Relaxed structures: amorphous SiO2/HfO2 with an oxide layer of 50% Pr and 50% V

Each slab has the added oxide between SiO2 below and HfO2 above. Learned potentials melted, quenched and relaxed it. DFT then relaxed only its middle, for up to 12 steps.

A slab (Hf24O112Pr4Si24V4), relaxed in r2SCAN:
168
Lattice="10.5 0 0 0 10.5 0 0 0 30" pbc="T T F"
O 3.506 0.895 5.304
O 6.03 0.002 5.431
O 8.492 1.073 5.532
O 0.724 1.404 5.455
O 3.828 8.836 5.743
Si 4.524 10.298 5.967
Si 2.151 1.126 6.187
Si 9.848 1.529 6.312
O 1.508 7.546 6.305
Si 7.138 0.727 6.377
O 4.62 3.964 6.417
O 7.426 4.479 6.361
O 1.972 4.996 6.513
O 9.909 5.659 6.595
O 9.697 3.078 6.718
Si 2.565 8.672 6.787
O 6.497 2.115 6.948
O 1.912 10.171 6.909
Si 6.124 3.7 7.019
Si 0.924 6.165 6.979
O 2.488 2.455 7.083
Si 3.104 3.962 7.084
Si 8.919 4.444 7.066
O 4.598 0.019 7.605
O 9.974 0.565 7.625
O 7.571 10.186 7.561
O 3.237 8.404 8.262
Si 8.942 10.105 8.443
O 3.309 4.565 8.549
O 0.801 6.593 8.548
O 6.092 4.233 8.563
O 8.658 4.427 8.685
O 9.435 8.549 8.677
Si 4.135 9.627 8.89
Si 4.729 4.652 9.441
Si 10.242 7.393 9.529
O 3.132 0.042 9.773
O 5.452 9.347 9.776
O 8.727 0.236 9.889
O 4.942 6.083 10.21
Si 8.687 4.774 10.25
O 9.22 6.319 10.257
O 4.767 3.515 10.6
O 6.744 1.772 10.703
O 0.575 8.163 10.663
O 7.282 4.329 11
Si 7.861 0.687 11.143
O 9.686 3.83 11.142
Si 3.069 0.374 11.346
Si 6.162 3.144 11.336
Si 5.554 9.539 11.399
O 2.691 1.923 11.541
Si 5.356 6.644 11.717
O 7.075 9.922 11.798
O 4.915 8.186 11.949
O 4.583 0.224 11.956
Si 1.276 8.388 12.107
O 2.106 9.808 12.062
O 8.907 1.371 12.151
O 6.867 6.559 12.203
O 2.263 7.116 12.344
Si 9.591 2.815 12.411
O 2.349 4.481 12.412
Si 2.146 2.92 12.677
O 0.601 2.543 12.822
O 4.505 5.815 12.849
O 5.952 3.126 12.936
Si 2.886 5.854 13.148
O 0.241 8.572 13.3
O 8.81 3.377 13.724
Pr 7.11 5.067 13.839
O 2.722 2.448 14.138
O 2.613 5.893 14.709
O 7.196 1.31 14.917
O 10.238 1.465 14.993
Pr 4.914 2.261 15.005
Pr 0.215 9.442 15.296
V 8.573 2.225 15.403
O 0.926 3.854 15.448
V 1.255 2.252 15.472
O 5.542 4.432 15.5
O 2.031 0.468 15.689
O 10.069 7.11 15.828
O 7.467 6.403 15.977
O 8.247 9.003 15.95
O 4.987 10.177 15.957
O 8.26 3.619 16.18
Si 8.608 7.465 16.377
O 2.033 8.381 16.524
Pr 1.51 6.03 16.632
Hf 6.857 10.449 16.655
O 3.104 2.512 16.815
Hf 3.184 9.878 16.907
O 8.646 1.25 17.003
Hf 5.891 5.583 17.074
O 4.843 7.18 17.21
O 5.904 1.69 17.29
O 0.677 2.203 17.267
O 8.806 7.466 18.028
V 2.214 2.525 18.243
O 4.805 4.376 18.304
O 10.057 4.502 18.392
O 6.892 9.511 18.442
O 2.342 0.575 18.544
Hf 9.394 2.614 18.503
O 2.17 4.298 18.502
O 0.032 9.342 18.709
O 4.171 9.501 18.699
Hf 5.698 2.663 18.943
O 7.5 3.552 18.866
O 6.656 6.313 18.997
Hf 5.259 7.849 19.111
O 0.781 6.875 19.198
V 9.847 7.836 19.327
O 0.623 2.106 19.643
O 3.629 2.356 19.612
O 8.814 1.068 19.799
O 3.874 6.689 19.873
Hf 3.768 4.788 20.12
Hf 0.306 5.052 20.144
Hf 0.339 0.18 20.195
Hf 3.737 0.277 20.163
O 5.779 1.071 20.208
Hf 7.566 5.074 20.297
Hf 7.344 10.276 20.262
O 9.14 6.471 20.425
O 5.671 4.096 20.741
O 9.168 9.127 20.714
O 9.192 3.893 20.773
O 5.715 8.984 20.792
O 2.084 9.757 20.789
O 2.021 4.241 20.895
O 0.374 5.205 22.406
O 3.859 5.206 22.406
O 7.364 5.205 22.402
O 0.373 10.457 22.41
O 3.868 10.454 22.414
O 7.371 10.455 22.416
O 0.373 2.679 22.608
O 3.871 2.678 22.607
O 7.375 2.68 22.604
O 0.367 7.93 22.601
O 3.866 7.93 22.607
O 7.368 7.929 22.598
Hf 2.121 3.796 22.894
Hf 5.621 3.795 22.888
Hf 9.124 3.794 22.891
Hf 2.117 9.047 22.895
Hf 5.618 9.047 22.898
Hf 9.119 9.047 22.894
Hf 0.373 1.208 23.998
Hf 3.872 1.21 23.997
Hf 7.374 1.212 23.997
Hf 0.367 6.461 23.991
Hf 3.864 6.457 23.991
Hf 7.366 6.459 23.987
O 2.124 2.359 24.425
O 5.625 2.359 24.417
O 9.122 2.36 24.424
O 2.118 5.167 24.368
O 5.614 5.166 24.357
O 9.117 5.169 24.358
O 2.113 7.609 24.421
O 5.619 7.606 24.419
O 9.114 7.609 24.418
O 2.12 10.416 24.369
O 5.621 10.417 24.371
O 9.126 10.416 24.367

A slab (Hf24O112Pr4Si24V4), relaxed in r2SCAN:
168
Lattice="10.5 0 0 0 10.5 0 0 0 30" pbc="T T F"
O 4.682 3.587 5.389
O 3.889 1.062 5.473
O 7.399 4.626 5.501
O 5.248 6.187 5.466
O 4.439 8.883 5.563
O 2.062 2.992 5.826
O 0.279 1.008 5.905
Si 5.783 4.693 5.884
Si 3.622 2.554 6.112
O 9.86 3.636 6.077
O 9.553 6.292 6.235
O 8.658 9.953 6.162
Si 5.192 7.603 6.261
Si 4.602 10.347 6.27
O 6.201 0.14 6.438
Si 0.587 2.57 6.398
Si 8.778 4.847 6.401
O 6.732 8.081 6.538
O 0.325 8.695 6.673
Si 10.162 10.208 6.703
Si 7.301 9.563 6.941
Si 10.303 7.266 7.326
O 5.727 4.439 7.477
O 4.367 7.405 7.631
O 3.867 2.398 7.732
O 4.069 10.345 7.816
O 8.222 4.952 7.948
O 1.017 6.368 7.942
O 0.714 2.523 8.013
O 10.142 0.188 8.257
O 7.586 9.566 8.543
Si 6.739 4.906 8.634
O 9.318 7.638 8.571
Si 4.22 1.172 8.758
Si 10.347 1.604 9.024
Si 4.479 6.776 9.105
O 5.852 1.424 9.228
O 8.72 2.022 9.247
O 3.231 5.729 9.267
O 5.977 6.172 9.277
Si 1.62 5.971 9.409
Si 8.515 8.658 9.525
Si 7.184 2.233 9.811
O 6.794 3.786 9.76
O 3.383 1.036 10.11
O 0.889 4.694 10.131
O 4.312 7.918 10.233
O 0.619 1.474 10.391
O 1.388 7.235 10.415
O 9.52 9.451 10.542
O 7.488 7.941 10.561
O 7.295 2.045 11.455
Si 0.113 4.615 11.599
O 9.051 4.785 11.585
Si 3.524 0.761 11.709
O 6.493 10.142 11.691
Si 4.193 8.178 11.821
Si 7.022 8.628 11.947
Si 0.672 1.589 11.994
Si 1.433 7.188 12.048
O 3.72 9.704 12.037
Si 9.78 9.41 12.154
O 4.805 1.546 12.311
Si 6.353 1.087 12.366
O 2.189 1.274 12.444
O 0.318 3.123 12.373
O 0.901 5.736 12.516
O 3.002 7.313 12.511
O 5.668 7.893 12.485
O 0.507 8.428 12.55
O 10.156 0.451 12.596
O 8.386 8.854 12.833
Pr 8.139 3.75 13.475
O 6.958 1.266 13.855
O 6.156 4.224 14.208
O 8.917 5.818 14.381
O 5.582 7.111 15.182
V 7.292 0.408 15.443
O 8.848 10.437 15.417
O 1.79 8.96 15.496
O 8.307 7.934 15.689
O 6.242 9.556 15.704
O 2.815 3.306 15.832
O 9.031 3.795 15.852
Pr 5.033 4.736 15.953
V 9.005 5.441 15.981
V 6.755 7.685 16.218
Pr 3.736 8.792 16.264
Pr 10.343 8.802 16.503
O 0.692 1.303 16.715
V 2.278 2.007 16.709
O 3.546 0.847 16.832
O 7.085 1.416 16.769
O 7.315 5.847 16.767
O 10.373 6.256 16.786
O 3.687 6.52 16.857
O 6.176 7.863 17.91
O 2.209 2.447 18.44
O 9.373 10.082 18.438
O 1.765 7.645 18.51
O 5.383 2.433 18.599
O 8.987 7.522 18.623
O 8.937 2.141 18.729
O 1.865 5.041 18.691
O 8.948 4.976 18.746
O 5.383 5.239 18.656
O 5.437 10.353 18.667
Hf 0.205 1.082 18.822
Hf 3.461 6.279 18.754
O 2.01 10.365 18.762
Hf 7.091 1.267 18.857
Hf 0.158 6.286 18.936
Hf 7.297 6.283 18.909
Hf 3.8 1.079 19.036
O 3.884 7.897 19.916
Hf 9.018 8.944 20.126
Hf 8.976 3.608 20.195
Hf 1.985 3.723 20.222
Hf 5.411 3.802 20.168
Hf 1.938 8.946 20.154
Hf 5.571 9.011 20.164
O 0.325 2.542 20.278
O 7.132 2.618 20.384
O 0.214 7.786 20.442
O 7.167 7.795 20.351
O 3.69 2.555 20.471
O 7.317 10.377 20.48
O 0.207 5.055 20.648
O 3.67 5.111 20.614
O 7.17 5.099 20.615
O 0.208 10.345 20.604
O 3.769 10.315 20.664
O 1.969 3.952 22.286
O 5.468 3.952 22.285
O 8.963 3.954 22.288
O 1.978 9.202 22.282
O 5.48 9.202 22.287
O 8.974 9.204 22.283
O 1.971 1.231 22.476
O 5.472 1.23 22.483
O 8.971 1.234 22.48
O 1.972 6.481 22.48
O 5.474 6.481 22.482
O 8.973 6.481 22.481
Hf 0.221 0.119 22.762
Hf 3.721 0.117 22.766
Hf 7.222 0.117 22.769
Hf 0.221 5.368 22.769
Hf 3.722 5.368 22.767
Hf 7.221 5.366 22.77
Hf 1.969 2.703 23.869
Hf 5.468 2.705 23.871
Hf 8.969 2.704 23.873
Hf 1.975 7.955 23.868
Hf 5.477 7.955 23.872
Hf 8.975 7.955 23.87
O 0.214 3.999 24.243
O 3.717 4.002 24.244
O 7.212 3.999 24.247
O 0.224 9.251 24.235
O 3.726 9.253 24.243
O 7.228 9.251 24.245
O 0.221 1.556 24.293
O 3.716 1.56 24.292
O 7.22 1.557 24.297
O 0.226 6.809 24.296
O 3.724 6.811 24.292
O 7.226 6.807 24.297

A slab (Hf24O112Pr4Si24V4), relaxed in r2SCAN:
168
Lattice="10.5 0 0 0 10.5 0 0 0 30" pbc="T T F"
O 6.951 3.549 5.311
O 6.337 0.711 5.381
O 8.089 6.135 5.637
O 4.456 2.57 5.682
O 9.718 8.455 5.694
Si 6.037 2.273 5.823
O 1.895 8.942 5.846
O 7.079 8.586 5.863
O 0.237 0.528 5.988
Si 8.378 7.651 6.229
O 2.039 2.406 6.319
Si 7.242 4.876 6.284
Si 0.393 9.435 6.287
Si 6.135 9.835 6.303
O 3.613 6.975 6.373
O 4.548 9.423 6.353
O 5.799 5.492 6.677
Si 3.227 8.515 6.701
O 9.952 2.892 6.809
Si 0.662 1.818 6.894
Si 3.451 2.865 6.938
O 3.433 4.455 7.22
Si 4.321 5.8 7.243
O 6.229 2.314 7.421
O 8.01 4.345 7.628
O 8.595 7.397 7.817
O 6.647 10.227 7.8
O 0.296 9.447 7.9
Si 8.977 3.139 8.092
O 2.76 8.645 8.275
Si 6.831 1.205 8.421
O 3.767 2.085 8.355
O 0.946 1.65 8.505
O 8.358 1.677 8.523
O 4.397 6.359 8.74
Si 1.286 8.733 8.962
O 0.512 7.299 9.139
Si 9.376 7.655 9.179
O 9.788 3.337 9.507
O 8.968 9.187 9.608
O 5.928 1.534 9.782
Si 4.276 1.77 9.891
Si 0.259 2.038 9.912
O 2.848 4.966 10.051
Si 4.152 5.968 10.264
O 8.836 6.686 10.332
O 1.361 9.226 10.471
O 3.722 0.478 10.719
O 10.132 0.817 10.775
O 5.531 5.293 10.807
O 1.273 2.798 10.919
O 3.897 2.939 10.975
Si 9.112 10.003 10.995
Si 2.528 3.854 11.175
O 3.697 7.147 11.203
O 7.792 0.295 11.432
O 7.437 3.805 11.827
Si 8.874 7.077 11.919
Pr 1.696 7.496 11.987
Si 6.517 5.148 12.083
O 9.299 8.7 12.053
Hf 6.985 1.844 12.326
Si 3.833 0.427 12.373
O 1.949 4.675 12.421
O 7.442 6.483 12.366
O 10.098 6.285 12.613
O 5.25 1.067 12.831
Pr 10.197 3.921 12.844
O 3.676 9.356 12.827
O 2.62 1.215 13.112
O 5.659 4.952 13.441
O 8.108 2.036 13.844
O 5.245 7.51 14.063
Si 3.997 8.505 14.197
O 0.867 2.807 14.279
O 2.559 7.598 14.323
Si 2.243 2.027 14.487
O 3.547 3.02 14.778
V 5.868 6.031 14.921
O 7.398 6.298 15.177
O 4.082 9.419 15.476
O 6.049 3.914 15.729
O 2.143 1.098 15.792
V 1.644 7.558 15.91
O 0.558 6.204 15.976
Pr 7.805 2.003 16.148
V 4.653 3.099 16.127
O 0.884 9.012 16.068
O 9.235 4.047 16.297
O 7.214 10.123 16.347
O 5.002 6.282 16.454
O 5.239 1.627 16.679
O 9.744 0.723 16.785
V 10.444 4.858 17.067
O 2.696 7.436 17.194
Hf 1.135 0.32 17.276
O 1.188 3.806 17.29
O 8.861 7.741 17.327
O 3.859 3.991 17.41
Pr 5.142 9.729 17.353
Hf 8.617 9.71 17.624
Hf 4.016 6.168 18.199
O 2.914 10.328 18.311
O 7.692 1.105 18.548
O 9.899 5.407 18.685
O 0.172 9.474 18.656
O 1.246 1.828 18.758
O 6.926 5.43 18.806
Hf 8.265 6.877 18.933
Hf 2.622 3.467 18.98
O 2.091 5.542 18.995
O 7.327 8.813 19.036
O 4.885 7.625 19.148
Si 3.233 0.379 19.812
O 3.609 1.947 19.827
O 4.302 4.762 19.78
O 4.541 10.054 20.208
O 9.423 2.908 20.27
Hf 7.877 1.634 20.374
Hf 0.697 5.673 20.405
O 9.694 7.269 20.378
Hf 6.056 5.083 20.53
Hf 0.444 1.833 20.592
Hf 5.996 8.798 20.576
Hf 0.285 8.967 20.552
O 9.684 0.25 20.78
O 1.946 0.033 20.868
O 1.558 3.696 20.851
O 6.949 3.409 21.019
O 6.925 6.962 21.021
O 1.654 7.286 21.025
O 7.054 10.457 21.135
O 0.543 1.818 22.693
O 5.792 1.818 22.7
O 0.543 5.319 22.694
O 5.792 5.318 22.7
O 0.544 8.818 22.695
O 5.793 8.817 22.7
O 3.07 1.813 22.895
O 8.318 1.813 22.895
O 3.071 5.314 22.893
O 8.319 5.314 22.895
O 3.072 8.813 22.892
O 8.321 8.812 22.895
Hf 1.959 0.063 23.179
Hf 7.208 0.062 23.184
Hf 1.958 3.563 23.178
Hf 7.207 3.564 23.184
Hf 1.958 7.063 23.177
Hf 7.207 7.063 23.184
Hf 4.543 1.812 24.285
Hf 9.796 1.813 24.279
Hf 4.542 5.313 24.284
Hf 9.795 5.313 24.28
Hf 4.543 8.812 24.283
Hf 9.796 8.811 24.282
O 0.59 0.067 24.651
O 3.398 0.063 24.706
O 5.839 0.065 24.656
O 8.65 0.063 24.707
O 0.59 3.564 24.65
O 3.398 3.564 24.706
O 5.839 3.565 24.658
O 8.65 3.564 24.706
O 0.591 7.066 24.652
O 3.397 7.063 24.705
O 5.839 7.066 24.658
O 8.65 7.062 24.708

A slab (Hf24O112Pr4Si24V4), relaxed in r2SCAN:
168
Lattice="10.5 0 0 0 10.5 0 0 0 30" pbc="T T F"
O 7.549 8.555 5.364
O 9.002 6.321 5.545
O 10.416 8.448 5.5
O 5.518 10.246 5.708
O 6.22 2.295 5.895
Si 8.935 7.883 5.905
O 3.552 1.296 6.005
O 8.865 1.651 6.088
O 2.268 9.375 6.117
O 0.997 1.225 6.234
O 2.024 6.709 6.157
O 0.493 4.634 6.303
Si 5.123 1.172 6.385
O 8.237 4.099 6.355
Si 1.264 8.144 6.404
Si 6.49 9.203 6.442
Si 2.34 0.419 6.639
Si 7.66 2.62 6.607
Si 9.44 5.14 6.573
Si 1.809 5.321 7.024
Si 10.136 1.412 7.058
O 3.163 4.462 7.326
O 5.609 8.139 7.298
O 8.773 8.165 7.513
O 7.305 10.165 7.491
O 9.89 0.076 7.937
O 5.156 1.197 8.023
O 0.75 8.021 7.953
O 10.246 2.674 8.087
O 9.471 5.821 8.051
O 2.434 0.303 8.249
O 7.465 2.416 8.211
Si 8.641 9.618 8.215
O 1.423 5.681 8.577
O 5.323 3.706 8.723
Si 4.047 4.688 8.718
O 4.529 6.225 8.729
Si 0.167 6.698 8.749
Si 5.025 7.752 8.774
Si 6.013 2.256 8.92
O 3.753 8.69 9.19
Si 3.018 10.081 9.581
Si 10.374 2.6 9.704
O 6.223 7.845 9.816
O 8.345 9.463 9.786
O 3.325 4.399 10.12
O 1.449 2.551 10.21
O 9.726 3.974 10.249
O 10.211 7.094 10.279
O 4.111 0.456 10.424
O 6.292 1.799 10.424
O 9.606 1.406 10.5
O 1.774 9.904 10.578
Si 7.21 8.749 10.687
Si 2.301 3.643 11.078
Si 5.472 0.685 11.264
O 6.309 9.831 11.478
O 1.232 4.676 11.709
O 7.951 7.754 11.693
Si 10.146 4.289 11.79
Si 9.453 7.103 11.767
Si 9.598 1.312 12.143
O 9.254 5.545 12.22
Si 1.657 9.933 12.208
O 3.191 3.053 12.312
O 0.188 0.131 12.536
O 9.943 2.885 12.619
O 5.14 1.388 12.686
O 2.119 8.54 12.791
O 2.626 0.547 12.869
O 8.33 0.799 12.961
O 10.061 7.918 13.002
Si 3.601 1.72 13.174
O 0.713 5.175 14.14
Pr 8.999 9.618 14.405
Pr 5.752 3.728 14.452
Pr 1.34 7.413 14.547
O 3.876 2.101 14.704
O 7.146 5.572 14.671
O 1.348 2.761 14.892
O 0.686 9.68 15.195
V 0.467 4.091 15.337
O 9.593 6.797 15.516
O 3.325 9.548 15.488
O 6.9 2.318 15.803
O 9.272 3.715 15.763
V 7.977 6.524 15.815
O 7.368 8.152 15.833
O 9.123 0.915 16.136
O 4.393 4.222 16.082
Hf 2.907 2.945 16.342
V 2.017 9.805 16.363
V 8.429 2.35 16.482
O 1.495 4.519 16.699
O 1.975 1.08 16.854
O 1.639 8.088 16.857
O 7.637 5.881 17.436
O 8.042 2.649 18.219
Pr 6.558 8.229 18.192
O 2.8 2.979 18.419
O 2.614 9.778 18.479
O 7.91 10.14 18.485
O 5.272 10.165 18.529
O 0.233 2.833 18.641
O 5.5 2.858 18.625
O 5.338 6.205 18.613
O 0.095 6.299 18.648
O 2.614 6.322 18.669
O 0.156 9.885 18.66
Hf 6.517 4.619 18.762
Hf 1.421 1.062 18.889
Hf 1.448 4.658 18.934
Hf 1.424 8.036 18.889
Hf 6.631 1.107 19.026
O 8.18 7.952 19.838
O 8.136 4.658 19.955
Hf 9.212 9.846 20.035
Hf 9.341 2.841 20.102
Hf 4.041 2.888 20.134
Hf 4.022 6.402 20.143
Hf 4.013 9.828 20.096
Hf 9.328 6.375 20.159
O 2.877 1.145 20.272
O 8.095 1.216 20.428
O 2.871 4.556 20.413
O 2.833 8.133 20.378
O 5.333 8.163 20.501
O 0.112 1.127 20.562
O 5.381 1.134 20.63
O 0.141 4.569 20.59
O 5.436 4.581 20.566
O 0.102 8.098 20.586
O 4.226 2.87 22.246
O 9.478 2.873 22.236
O 4.227 6.367 22.245
O 9.479 6.365 22.236
O 4.231 9.866 22.244
O 9.482 9.865 22.236
O 1.506 2.861 22.438
O 6.753 2.865 22.441
O 1.506 6.361 22.44
O 6.755 6.364 22.441
O 1.508 9.862 22.435
O 6.756 9.864 22.437
Hf 0.396 1.111 22.72
Hf 5.643 1.114 22.73
Hf 0.392 4.612 22.723
Hf 5.641 4.615 22.731
Hf 0.396 8.11 22.721
Hf 5.644 8.115 22.729
Hf 2.977 2.86 23.83
Hf 8.231 2.865 23.823
Hf 2.978 6.36 23.83
Hf 8.232 6.363 23.825
Hf 2.978 9.861 23.827
Hf 8.232 9.863 23.821
O 4.274 1.114 24.201
O 9.526 1.117 24.19
O 4.271 4.615 24.204
O 9.524 4.617 24.197
O 4.274 8.113 24.201
O 9.526 8.113 24.192
O 1.831 1.109 24.251
O 7.086 1.113 24.251
O 1.83 4.609 24.253
O 7.084 4.614 24.254
O 1.831 8.113 24.251
O 7.085 8.116 24.252

A slab (Hf24O112Pr4Si24V4), relaxed in r2SCAN:
168
Lattice="10.5 0 0 0 10.5 0 0 0 30" pbc="T T F"
O 5.884 4.93 5.41
O 6.747 2.186 5.496
O 7.482 9.965 5.562
O 4.007 6.961 5.694
O 6.456 7.503 5.708
O 4.28 2.982 5.859
O 2.08 8.963 5.902
O 2.395 1.121 5.978
O 1.597 6.34 6.032
Si 5.82 3.424 6.066
O 1.711 3.65 6.062
Si 5.43 6.338 6.138
Si 7.099 0.85 6.362
Si 2.645 7.499 6.384
O 8.898 7.745 6.421
Si 7.484 8.54 6.374
Si 2.865 2.581 6.499
O 9.919 5.189 6.481
Si 1.023 4.974 6.673
Si 1.762 10.338 6.733
O 0.201 0.15 7.062
O 5.765 0.5 7.262
Si 9.241 6.435 7.311
O 8.332 1.097 7.382
O 6.34 3.605 7.607
O 5.428 6.012 7.753
O 7.07 8.876 7.922
O 7.943 5.783 8.002
O 2.886 7.628 7.988
O 3.097 2.569 8.098
Si 9.657 0.679 8.193
O 2.472 10.2 8.177
O 1.308 4.886 8.275
Si 6.574 5.019 8.389
O 10.321 6.966 8.432
Si 6.027 9.979 8.513
Si 3.154 8.936 8.91
O 10.076 2.051 8.987
O 4.735 9.194 9.04
O 9.345 10.067 9.333
Si 0.541 5.823 9.364
Si 3.074 2.481 9.744
O 6.779 0.147 9.793
O 7.948 3.061 9.778
O 9.858 4.772 9.772
Si 9.534 3.23 9.904
O 6.212 4.847 9.969
O 4.208 1.361 10.203
O 3.355 3.892 10.385
O 2.731 8.913 10.476
Si 8.167 10.015 10.459
O 1.338 6.299 10.63
O 1.818 1.81 10.66
Si 6.907 3.676 10.84
O 7.861 8.648 11.184
O 6.197 2.358 11.412
O 9.986 2.909 11.438
Si 5.139 1.151 11.493
O 8.498 0.658 11.594
O 5.006 9.965 11.727
Si 3.414 9.354 11.874
O 7.704 4.383 12.065
Pr 2.561 5.095 12.092
Si 1.775 1.506 12.27
Si 9.455 1.688 12.319
O 2.621 0.118 12.538
O 3.479 8.07 12.843
O 0.294 0.936 12.862
O 4.8 4.58 12.872
O 4.803 1.478 13.117
Pr 6.655 8.485 13.102
O 2.103 2.815 13.17
Si 8.238 3.981 13.535
O 8.748 2.397 13.615
O 9.396 5.034 13.956
V 5.449 4.965 14.334
O 8.033 9.667 14.253
O 2.56 5.881 14.446
O 5.494 6.723 14.352
O 6.982 4.099 14.528
O 4.761 9.524 14.638
V 4.751 0.7 14.662
Hf 3.427 7.541 14.89
Pr 9.668 0.187 15.222
Si 9.753 5.406 15.533
O 6.148 1.115 15.58
O 3.433 1.252 15.556
Pr 2.231 3.528 15.622
O 4.546 4.339 15.601
O 0.14 6.744 15.698
O 2.18 8.9 15.963
O 10.47 4.062 16.111
O 8.348 5.635 16.298
O 1.104 1.525 16.681
O 8.507 1.662 16.69
O 4.254 6.883 16.66
O 9.416 9.321 17.037
Hf 2.519 0.107 17.193
V 6.912 1.247 17.161
Hf 0.51 7.94 17.274
O 3.181 4.418 17.678
V 4.43 5.521 17.671
Hf 9.994 2.745 17.94
O 6.232 2.446 17.987
O 6.036 4.911 17.983
Hf 8.026 5.704 18.201
O 1.866 7.055 18.328
O 1.215 9.747 18.326
O 6.823 10.386 18.27
O 9.494 7.11 18.422
O 4.014 0.342 18.513
O 6.936 7.434 18.514
O 1.028 3.633 18.65
O 8.483 3.857 18.763
Hf 8.364 8.924 18.751
O 9.844 1.255 19.129
O 4.317 6.239 19.325
O 4.336 3.316 19.806
Hf 6.222 3.519 19.89
Hf 2.396 3.569 20.011
Hf 5.398 10.481 20.029
Hf 2.624 7.292 20.069
Hf 0.525 0.043 20.168
Hf 5.861 7.246 20.201
O 4.356 8.632 20.176
O 9.52 9.271 20.196
O 6.585 1.675 20.542
O 6.869 5.421 20.509
O 6.857 9.037 20.521
O 1.805 1.753 20.631
O 2.078 5.429 20.679
O 1.752 8.935 20.702
O 0.415 0.136 22.273
O 5.667 0.133 22.276
O 0.411 3.623 22.284
O 5.662 3.623 22.277
O 0.414 7.122 22.273
O 5.665 7.123 22.271
O 2.94 0.126 22.464
O 8.19 0.13 22.472
O 2.936 3.622 22.478
O 8.187 3.627 22.481
O 2.936 7.12 22.462
O 8.187 7.128 22.469
Hf 1.82 1.873 22.763
Hf 7.072 1.877 22.765
Hf 1.819 5.371 22.763
Hf 7.072 5.376 22.76
Hf 1.824 8.874 22.75
Hf 7.074 8.878 22.759
Hf 4.405 7.121 23.85
Hf 4.406 0.123 23.855
Hf 9.659 0.127 23.858
Hf 4.407 3.621 23.86
Hf 9.656 3.626 23.867
Hf 9.656 7.126 23.856
O 0.448 1.873 24.237
O 5.696 1.875 24.235
O 0.446 5.378 24.234
O 5.695 5.375 24.227
O 0.448 8.878 24.218
O 5.695 8.874 24.222
O 3.256 1.869 24.289
O 8.508 1.876 24.294
O 3.257 5.376 24.286
O 8.506 5.381 24.288
O 3.257 8.871 24.276
O 8.509 8.877 24.287
